Crystal record: CaCd2SbBr3 (P4/mmm)

CaCd2SbBr3 was built from Ca3SbBr3 (Pm-3m; itself a constructed crystal) by replacing 66.7% of the Ca by Cd in an ordered pattern.

r2SCAN: meta-GGA DFT (VASP), gave the structure
PBEsol: plane-wave DFT (VASP), relaxed for itself
mBEEF: meta-GGA DFT (VASP), relaxed for itself

Computing times, on virtual CPUs of a shared Intel Xeon server
Method | k-points | One run
r2SCAN (VASP) | 7×7×7 | 4.5 min on 1 CPU
PBEsol (VASP) | 7×7×7 | 2.1 min on 1 CPU
mBEEF (VASP) | 7×7×7 | 2.9 min on 2 CPUs
One run is the wall time to compute the 7-atom cell from scratch, at fixed geometry with those k-points, plus any analysis of its bands, orbitals and charges, which differs between methods.

A machine-learned potential finds that this structure, once disturbed, distorts and gains at least 31 meV per atom. The formation energy's elemental references include the Br2 molecule. Optical values are for the mean permittivity over polarisations, from direct transitions, broadened by 0.1 eV or more, and lack excitons, local fields and phonons. They have a k-mesh of their own (12×12×12), which can leave them a few per cent off. Free electrons have Gaussian fillings of 0.2 eV here, and an assumed damping of 0.1 eV. In tests on known metals, the reflectance of orange or red light was typically 5 points off, but up to 30 in coloured ones such as copper and gold. In tests on known crystals, the index and extinction at 193 nm were typically 0.1 off, and at times 0.6. mBEEF is a meta-GGA that was fitted to molecules, solids and adsorption together.

{"space_group": "P4/mmm (No. 123)", "abc_angstrom": [5.784, 5.784, 6.355], "angles": [90, 90, 90], "sites": [["Cd", "2e", 0, 0.5, 0.5], ["Ca", "1c", 0.5, 0.5, 0], ["Br", "2f", 0, 0.5, 0], ["Br", "1b", 0, 0, 0.5], ["Sb", "1d", 0.5, 0.5, 0.5]]}

Property | Method and value
Formation energy (eV/atom) | r2SCAN gives −1.156, PBEsol gives −0.973
Volume per atom (Å³) | r2SCAN gives 30.37, PBEsol gives 29.35, mBEEF gives 31.22
Reflectance at 589 nm (%) | r2SCAN gives 22.4, PBEsol gives 24.8, mBEEF gives 22.6
Refractive index at 589 nm | r2SCAN gives 2.58, PBEsol gives 2.70, mBEEF gives 2.51
Extinction coefficient at 193 nm | r2SCAN gives 1.16, PBEsol gives 1.55, mBEEF gives 1.15
Bulk modulus (GPa) | PBEsol gives 38

It has no band gap in r2SCAN, and the states at the Fermi level are mainly Sb p and Br p.